Relaxed structures: P21/c NdS2(100) on Fm-3m AgCl(100)

1 cell of NdS2(100) on 2 of AgCl(100), with [010] along [011]; the film is strained by −3.2% and −3.6% in the plane and +2.6% along its normal. The learned potential PET-MAD placed the film on the substrate, for up to three pairs of terminations. DFT then relaxed up to 6 Å on each side of the interface, with the rest of the substrate held and the rest of the film rigid, and the same atoms of each slab alone.

The interface (16 Ag, 16 Cl, 12 Nd and 24 S atoms), relaxed in r2SCAN+rVV10:
68
Lattice="3.8906 0 0 0 7.7811 0 0 0 60.48" pbc="T T F"
Cl 0.009 0.025 7.766
Cl 0.009 3.916 7.766
Ag 1.954 1.965 7.976
Ag 1.954 5.856 7.976
Ag 0.022 0.02 10.545
Ag 0.022 3.911 10.545
Cl 1.968 1.969 10.674
Cl 1.968 5.86 10.674
Cl 0 0 13.393
Ag 1.945 1.945 13.393
Cl 0 3.891 13.393
Ag 1.945 5.836 13.393
Ag 0 0 16.145
Cl 1.945 1.945 16.145
Ag 0 3.891 16.145
Cl 1.945 5.836 16.145
Cl 0 0 18.896
Ag 1.945 1.945 18.896
Cl 0 3.891 18.896
Ag 1.945 5.836 18.896
Ag 0 0 21.647
Cl 1.945 1.945 21.647
Ag 0 3.891 21.647
Cl 1.945 5.836 21.647
Ag 1.916 1.941 24.434
Cl 3.859 3.886 24.396
Ag 1.916 5.832 24.432
Cl 3.863 7.778 24.396
Ag 3.827 3.881 27.104
Ag 3.83 7.771 27.103
Cl 1.885 1.936 27.199
Cl 1.883 5.826 27.196
S 3.848 3.878 29.672
S 3.803 7.768 29.671
Nd 1.782 1.913 30.446
Nd 1.977 5.804 30.448
S 3.482 2.072 32.694
S 2.211 3.793 32.721
S 0.274 5.963 32.694
S 1.545 7.684 32.72
Nd 3.706 0.06 34.962
Nd 0.049 3.951 34.963
S 1.852 1.984 35.778
S 1.904 5.875 35.777
S 3.802 0.003 37.924
S 3.845 3.894 37.923
Nd 1.76 1.928 38.74
Nd 1.996 5.818 38.738
S 3.491 2.102 40.99
S 2.217 3.781 41.015
S 0.271 5.99 40.992
S 1.541 7.669 41.016
Nd 3.706 0.063 43.269
Nd 0.049 3.953 43.27
S 1.852 1.986 44.085
S 1.904 5.877 44.084
S 3.802 0.005 46.231
S 3.845 3.896 46.23
Nd 1.76 1.93 47.047
Nd 1.996 5.821 47.045
S 3.482 2.096 49.349
S 2.226 3.796 49.37
S 0.278 5.985 49.351
S 1.534 7.683 49.371
Nd 3.707 0.077 51.661
Nd 0.052 3.967 51.659
S 1.844 1.998 52.57
S 1.917 5.889 52.569

The strained slab of P21/c NdS2(100) alone (12 Nd and 24 S atoms), relaxed in r2SCAN+rVV10:
36
Lattice="3.8906 0 0 0 7.7811 0 0 0 38.4" pbc="T T F"
S 3.849 3.877 7.762
S 3.783 7.768 7.762
Nd 1.745 1.903 8.66
Nd 1.996 5.793 8.66
S 3.473 2.075 10.888
S 2.205 3.797 10.916
S 0.267 5.966 10.888
S 1.536 7.688 10.916
Nd 3.699 0.062 13.158
Nd 0.042 3.952 13.159
S 1.845 1.985 13.974
S 1.897 5.876 13.973
S 3.795 0.004 16.12
S 3.838 3.895 16.119
Nd 1.753 1.929 16.936
Nd 1.989 5.82 16.934
S 3.484 2.103 19.186
S 2.21 3.782 19.211
S 0.264 5.991 19.188
S 1.534 7.671 19.212
Nd 3.699 0.065 21.465
Nd 0.042 3.955 21.466
S 1.845 1.988 22.281
S 1.897 5.879 22.28
S 3.795 0.007 24.427
S 3.838 3.898 24.427
Nd 1.753 1.932 25.243
Nd 1.989 5.822 25.241
S 3.475 2.097 27.545
S 0.271 5.987 27.547
S 2.219 3.797 27.566
S 1.527 7.685 27.567
Nd 3.7 0.079 29.857
Nd 0.045 3.968 29.855
S 1.837 2 30.766
S 1.91 5.89 30.765
